Relaxed point defects in PdV2O6 (C2/c)

Each is one defect in a periodic cell, named by the atoms that it adds and removes. Nearby atoms may have rearranged, and its site needn't be the most stable one. Unless it was free, the lattice is the bulk crystal's, which may come from another functional.

V in place of one O atom (O47Pd8V17, charge +5), loosely relaxed in r2SCAN:
72
Lattice="0.5827 -8.4375 -5.8871 -0.5827 -8.4375 5.8871 -9.5283 0 -5.6764" pbc="T T T"
Pd -8.471 -7.721 -9.785
O -5.428 -8.792 -8.365
O -7.993 -8.08 -7.628
V -6.372 -7.703 -7.385
V -7.547 -12.238 -7.156
O -8.447 -10.846 -7.09
O -5.912 -11.946 -6.941
O -3.007 -8.477 -6.063
V -9.409 -14.848 -5.918
O -7.958 -4.406 -5.919
O -8.226 -13.499 -5.758
O -6.031 -7.967 -5.731
O -8.237 -9.368 -4.488
O -0.154 -6.186 -4.507
O -3.261 -13.491 -4.433
Pd -4.49 -11.904 -4.373
O -5.724 -10.341 -4.355
V -2.564 -9.153 -4.422
O -8.062 -6.751 -4.36
O -2.926 -5.129 -4.404
O -6.042 -13.082 -4.314
O -2.874 -10.839 -4.321
V -6.621 -8.957 -4.274
Pd -9.633 -7.934 -4.289
V -7.508 -5.168 -4.349
Pd -4.476 -3.871 -4.347
O -0.956 -8.974 -4.244
O -5.836 -5.305 -4.226
V -1.323 -4.783 -4.212
O -6.015 -2.683 -4.238
O -8.073 -0.984 -4.213
V -6.411 -1.066 -4.098
V -7.463 -13.722 -3.822
O -3.376 -8.267 -3.112
O -8.437 -12.568 -3.047
O -8.282 -4.481 -2.875
O -1.104 -4.006 -2.684
O -1.26 -12.726 -2.617
O -6.47 -8.433 -2.532
O -6.701 -14.481 -2.226
O -3.823 -14.647 -1.616
Pd -5.161 -13.224 -1.566
V -2.86 -7.557 -1.555
V -2.988 -16.065 -1.547
Pd -0.045 -9.189 -1.524
O -1.161 -7.543 -1.525
O -3.352 -5.947 -1.492
O -3.63 -3.275 -1.499
V -8.087 -11.817 -1.379
V -2.052 -11.792 -1.35
O -6.415 -11.706 -1.428
O -1.734 -10.142 -1.377
O -3.715 -11.947 -1.3
O -8.73 -10.277 -1.261
Pd -4.917 -4.75 -1.297
V -1.969 -3.246 -1.27
O -1.534 -1.609 -1.346
O -1.194 -15.642 -1.236
V -6.868 -7.705 -1.04
O -6.194 -6.207 -1.008
O -8.692 -7.45 -0.893
O -3.539 -8.392 -0.134
O -1.385 -12.392 0.233
O -1.493 -4.024 0.228
O -6.365 -8.547 0.414
O -3.745 -10.825 1.423
V -3.141 -9.258 1.357
O -1.473 -9.336 1.538
O -1.507 -6.497 1.559
V -2.16 -4.954 1.614
O -3.783 -8.383 2.803
Pd -0.564 -8.89 4.574

V in place of one O atom (O47Pd8V17, charge -3), loosely relaxed in r2SCAN:
72
Lattice="0.5827 -8.4375 -5.8871 -0.5827 -8.4375 5.8871 -9.5283 0 -5.6764" pbc="T T T"
Pd -9.043 -7.938 -10.2
O -5.849 -8.56 -8.631
V -7.358 -11.594 -7.382
O -5.598 -6.126 -7.375
O -7.864 -9.99 -7.301
V -6.466 -7.532 -7.309
O -8.184 -6.979 -7.313
O -5.68 -11.586 -7.202
Pd -9.384 -8.664 -7.085
O -8.105 -12.47 -6.011
O -2.957 -8.576 -5.911
O -6.052 -8.172 -5.731
O -8.542 -5.88 -4.923
O -8.217 -15.017 -4.684
V -7.697 -13.413 -4.553
V -7.463 -4.484 -4.566
O -6.352 -2.668 -4.474
O -8.307 -0.96 -4.501
O -2.894 -11.054 -4.444
V -2.48 -9.408 -4.408
O -5.996 -5.284 -4.391
O -6.033 -13.462 -4.337
Pd -4.531 -12.173 -4.339
O -5.741 -10.606 -4.302
O -8.157 -9.281 -4.35
V -6.508 -9.114 -4.26
O -1.042 -6.697 -4.342
Pd -4.635 -3.797 -4.303
V -6.662 -0.953 -4.323
O -0.819 -9.424 -4.237
Pd -9.585 -7.812 -4.214
O -3.128 -5.105 -4.18
V -1.46 -5.092 -4.123
O -8.383 -12.745 -3.078
O -8.304 -3.859 -3.085
O -3.173 -8.596 -2.996
O -6.164 -8.299 -2.696
O -1.194 -12.601 -2.546
O -0.872 -4.659 -2.425
O -8.639 -7.726 -1.59
O -3.979 -6.376 -1.583
V -7.993 -12.052 -1.453
V -2.971 -7.682 -1.468
V -2.869 -16.039 -1.371
Pd -5.082 -4.774 -1.376
O -3.425 -3.679 -1.404
O -1.197 -16.047 -1.26
O -3.325 -14.426 -1.275
Pd -4.825 -13.118 -1.348
O -6.325 -11.836 -1.345
O -3.485 -11.631 -1.264
V -6.995 -7.586 -1.299
O -1.338 -7.097 -1.277
O -6.716 -5.921 -1.273
O -8.743 -10.584 -1.248
V -1.772 -3.608 -1.194
O -1.354 -1.984 -1.164
V -1.809 -11.729 -1.122
O -1.22 -10.164 -1.149
V 0.058 -5.741 -0.785
O -3.44 -8.536 -0.014
O -6.55 -8.461 0.208
O -1.296 -4.646 0.26
O -1.412 -12.514 0.456
V -3.165 -9.239 1.616
O -3.851 -5.259 1.565
O -3.903 -10.742 1.657
O -1.53 -9.401 1.839
V -2.19 -5.072 1.849
O -1.611 -6.608 1.997
O -3.908 -8.287 2.959
Pd -0.496 -9.106 4.434

V in place of one O atom (O47Pd8V17, charge +2, atomic moments summing to 0.9 μB), loosely relaxed in r2SCAN:
72
Lattice="0.5827 -8.4375 -5.8871 -0.5827 -8.4375 5.8871 -9.5283 0 -5.6764" pbc="T T T"
O -7.567 -9.236 -10.033
Pd -8.602 -7.526 -9.904
O -5.465 -8.673 -8.367
O -7.903 -7.783 -7.38
V -7.518 -12.106 -7.218
O -8.312 -10.637 -7.19
O -5.769 -6.173 -7.119
O -5.868 -11.935 -6.984
V -6.253 -7.783 -7.047
V -9.283 -14.829 -6.207
O -3.124 -8.489 -6.157
O -8.19 -13.266 -5.923
O -8.018 -4.474 -5.804
O -5.964 -8.558 -5.472
V -2.731 -9.187 -4.506
O -2.949 -5.008 -4.528
O -3.269 -10.803 -4.365
O -1.111 -9.105 -4.385
Pd -4.627 -12.256 -4.29
O -8.382 -9.523 -4.312
O -7.988 -6.846 -4.277
V -7.498 -5.238 -4.293
Pd -4.547 -3.753 -4.337
O -6.025 -13.737 -4.228
O -6.168 -11.022 -4.191
Pd -9.608 -7.975 -4.235
O -5.816 -5.262 -4.155
V -7.684 -13.734 -4.105
V -6.709 -9.442 -4.126
O -6.131 -2.595 -4.128
V -6.495 -0.948 -4.056
O -3.39 -8.164 -3.188
O -8.307 -4.478 -2.885
O -8.437 -12.749 -2.842
O -1.169 -3.998 -2.709
O -1.183 -12.671 -2.589
O -6.309 -8.764 -2.5
O -1.64 -9.968 -1.664
V -2.802 -7.469 -1.664
V -2.952 -16.042 -1.556
Pd 0.066 -8.993 -1.62
O -1.108 -7.399 -1.644
O -3.292 -5.858 -1.585
O -3.543 -14.502 -1.491
O -3.665 -11.733 -1.509
O -3.656 -3.219 -1.483
V -2.006 -11.592 -1.425
O -1.186 -15.822 -1.337
Pd -4.984 -13.188 -1.344
V -8.044 -11.948 -1.297
O -8.572 -7.526 -1.25
Pd -4.896 -4.745 -1.346
V -1.985 -3.258 -1.286
O -1.513 -1.643 -1.338
O -6.373 -11.797 -1.213
O -8.69 -10.4 -1.221
O -6.104 -6.306 -1.229
V -6.809 -7.796 -1.149
O -3.494 -8.272 -0.23
O -1.494 -11.968 0.243
O -1.518 -3.979 0.258
O -6.408 -8.524 0.405
O -0.793 -14.365 1.185
O -3.91 -10.644 1.346
V -3.222 -9.117 1.308
O -1.565 -9.273 1.527
O -3.737 -5.15 1.511
V -1.92 -13.063 1.551
O -1.335 -6.437 1.593
V -2.075 -4.941 1.66
O -3.852 -8.222 2.721
Pd -0.495 -8.965 4.477

V in place of one O atom (O47Pd8V17, charge +4, atomic moments summing to 0.9 μB), loosely relaxed in r2SCAN:
72
Lattice="0.5827 -8.4375 -5.8871 -0.5827 -8.4375 5.8871 -9.5283 0 -5.6764" pbc="T T T"
Pd -8.537 -7.651 -9.776
O -5.46 -8.792 -8.397
O -6.117 -6.055 -8.085
O -7.977 -8.07 -7.557
V -6.356 -7.709 -7.364
V -7.563 -12.257 -7.131
O -8.463 -10.861 -7.07
O -5.929 -11.96 -6.928
O -3.02 -8.504 -6.051
V -9.363 -14.928 -5.924
O -7.96 -4.406 -5.904
O -8.192 -13.534 -5.733
O -5.981 -7.997 -5.713
O -8.232 -9.37 -4.48
O -0.256 -6.105 -4.529
O -3.244 -13.517 -4.39
Pd -4.482 -11.946 -4.359
O -5.744 -10.414 -4.38
V -2.56 -9.159 -4.412
O -8.046 -6.754 -4.353
O -2.945 -5.085 -4.426
O -6.017 -13.159 -4.31
O -2.886 -10.841 -4.303
V -6.599 -9.002 -4.285
Pd -9.619 -7.937 -4.278
V -7.51 -5.164 -4.333
Pd -4.501 -3.833 -4.347
O -0.952 -8.97 -4.234
O -5.838 -5.287 -4.213
V -1.337 -4.716 -4.23
O -6.072 -2.667 -4.244
O -8.135 -0.938 -4.227
V -6.476 -1.043 -4.132
V -7.474 -13.75 -3.847
O -3.367 -8.249 -3.113
O -8.427 -12.591 -3.046
O -8.294 -4.489 -2.858
O -1.122 -4.003 -2.653
O -1.237 -12.724 -2.58
O -6.36 -8.466 -2.58
O -3.792 -14.661 -1.585
Pd -5.144 -13.246 -1.56
V -2.847 -7.543 -1.558
V -2.97 -16.087 -1.523
Pd -0.043 -9.176 -1.514
O -1.149 -7.521 -1.514
O -3.348 -5.936 -1.493
O -3.633 -3.263 -1.456
V -8.067 -11.846 -1.385
O -6.395 -11.73 -1.431
O -1.762 -10.092 -1.449
O -3.704 -11.95 -1.324
V -2.046 -11.75 -1.341
O -8.692 -10.302 -1.303
Pd -4.919 -4.746 -1.296
O -1.513 -1.627 -1.295
O -1.184 -15.721 -1.238
V -1.967 -3.257 -1.241
V -6.867 -7.715 -1.114
O -8.641 -7.464 -1.127
O -6.199 -6.211 -1.063
O -3.543 -8.359 -0.133
O -1.424 -12.199 0.281
O -1.493 -4.038 0.265
O -6.408 -8.543 0.382
O -3.782 -10.784 1.415
V -3.157 -9.23 1.359
O -1.488 -9.32 1.536
O -1.481 -6.498 1.598
V -2.145 -4.961 1.658
O -3.791 -8.383 2.817
Pd -0.528 -8.91 4.5

V in place of one Pd atom (O48Pd7V17, charge +3), loosely relaxed in r2SCAN:
72
Lattice="0.5827 -8.4375 -5.8871 -0.5827 -8.4375 5.8871 -9.5283 0 -5.6764" pbc="T T T"
O -7.778 -9.197 -10.178
V -8.914 -7.817 -9.582
O -5.565 -8.574 -8.595
O -8.193 -7.597 -7.903
V -7.402 -11.863 -7.473
O -7.959 -10.269 -7.455
V -6.399 -7.635 -7.38
O -5.775 -6.111 -7.443
O -8.121 -12.706 -6.064
O -8.016 -4.387 -6.099
O -2.988 -8.49 -5.871
O -6.153 -8.248 -5.806
V -7.702 -13.427 -4.524
O -8.234 -6.687 -4.476
V -7.646 -5.119 -4.504
O -8.302 -15.096 -4.43
O -6.048 -13.381 -4.364
O -5.897 -10.652 -4.382
O -8.321 -9.431 -4.427
V -2.484 -9.225 -4.37
O -3.259 -13.578 -4.315
Pd -4.538 -12.08 -4.336
O -2.998 -10.823 -4.321
V -6.661 -9.179 -4.307
O -5.972 -5.229 -4.331
Pd -4.637 -3.775 -4.304
O -6.125 -2.472 -4.316
V -6.63 -0.883 -4.263
O -0.752 -9.084 -4.204
O -3.155 -5.104 -4.232
V -1.502 -5.002 -4.059
O -0.683 -6.579 -3.918
O -8.381 -12.563 -3.182
O -8.343 -4.22 -3.133
O -3.217 -8.389 -3.016
O -6.278 -8.44 -2.746
O -1.151 -4.133 -2.59
O -1.208 -12.764 -2.548
V -7.996 -11.842 -1.55
Pd 0.077 -9 -1.533
V -2.87 -16.047 -1.397
Pd -4.945 -13.173 -1.411
O -6.321 -11.748 -1.438
O -8.599 -10.29 -1.416
V -2.905 -7.645 -1.411
O -8.609 -7.522 -1.431
O -3.471 -6.076 -1.377
Pd -4.92 -4.74 -1.352
O -6.327 -3.347 -1.374
O -3.555 -3.315 -1.362
O -3.484 -14.49 -1.342
O -3.559 -11.786 -1.31
V -6.943 -7.638 -1.308
O -6.363 -6.074 -1.284
O -1.207 -15.898 -1.162
V -1.887 -11.904 -1.179
O -1.318 -10.323 -1.167
O -1.221 -7.552 -1.238
V -1.892 -3.34 -1.153
O -1.379 -1.745 -1.146
O -3.588 -8.526 -0.045
O -6.565 -8.465 0.264
O -1.457 -12.657 0.417
O -1.473 -4.159 0.371
V -3.192 -9.271 1.533
Pd -0.162 -7.998 1.469
O -3.833 -10.814 1.594
O -1.522 -9.414 1.685
O -1.59 -6.636 1.676
V -2.162 -5.065 1.735
O -3.814 -8.352 2.93
Pd -0.474 -8.908 4.476

V in place of one Pd atom (O48Pd7V17, charge +2, atomic moments summing to 0.9 μB), loosely relaxed in r2SCAN:
72
Lattice="0.5827 -8.4375 -5.8871 -0.5827 -8.4375 5.8871 -9.5283 0 -5.6764" pbc="T T T"
O -7.705 -9.25 -10.15
V -8.935 -7.826 -9.666
O -5.538 -8.587 -8.573
O -8.154 -7.616 -7.927
V -7.387 -11.869 -7.476
O -5.808 -6.106 -7.467
O -7.963 -10.291 -7.449
V -6.414 -7.646 -7.386
O -8.113 -12.706 -6.074
O -8.022 -4.387 -6.101
O -3.025 -8.488 -5.879
O -6.172 -8.248 -5.79
O -8.325 -15.07 -4.487
V -7.71 -13.427 -4.528
O -8.234 -6.685 -4.473
V -7.639 -5.12 -4.51
O -6.053 -13.399 -4.362
O -5.917 -10.663 -4.385
O -8.331 -9.435 -4.415
V -2.513 -9.212 -4.375
O -3.256 -13.571 -4.306
Pd -4.551 -12.084 -4.333
O -3.023 -10.809 -4.318
V -6.669 -9.182 -4.305
O -5.967 -5.236 -4.343
Pd -4.617 -3.791 -4.311
O -6.104 -2.492 -4.332
V -6.598 -0.897 -4.252
O -0.782 -9.075 -4.243
O -3.161 -5.14 -4.226
V -1.506 -4.98 -4.048
O -0.762 -6.509 -3.898
O -8.393 -12.554 -3.185
O -8.33 -4.223 -3.14
O -3.23 -8.38 -3.01
O -6.283 -8.452 -2.743
O -1.144 -4.107 -2.551
O -1.198 -12.756 -2.549
V -8.005 -11.844 -1.555
Pd 0.096 -8.997 -1.54
V -2.876 -16.054 -1.393
O -3.506 -14.508 -1.362
Pd -4.956 -13.18 -1.419
O -6.33 -11.753 -1.447
O -8.604 -10.29 -1.415
V -2.891 -7.64 -1.409
O -8.607 -7.522 -1.426
O -3.463 -6.074 -1.356
O -6.312 -3.339 -1.373
O -3.559 -11.796 -1.319
V -6.938 -7.64 -1.297
O -6.355 -6.075 -1.298
Pd -4.914 -4.738 -1.348
O -3.555 -3.308 -1.342
V -1.884 -11.893 -1.173
O -1.321 -10.308 -1.173
O -1.209 -7.548 -1.248
O -1.214 -15.895 -1.13
V -1.889 -3.327 -1.142
O -1.386 -1.725 -1.122
O -3.563 -8.531 -0.04
O -6.541 -8.45 0.255
O -1.451 -12.64 0.397
O -1.471 -4.144 0.391
V -3.181 -9.282 1.535
Pd -0.16 -7.996 1.478
O -3.808 -10.831 1.592
O -1.513 -9.418 1.702
O -1.584 -6.63 1.686
V -2.159 -5.058 1.744
O -3.802 -8.364 2.932
Pd -0.473 -8.902 4.498
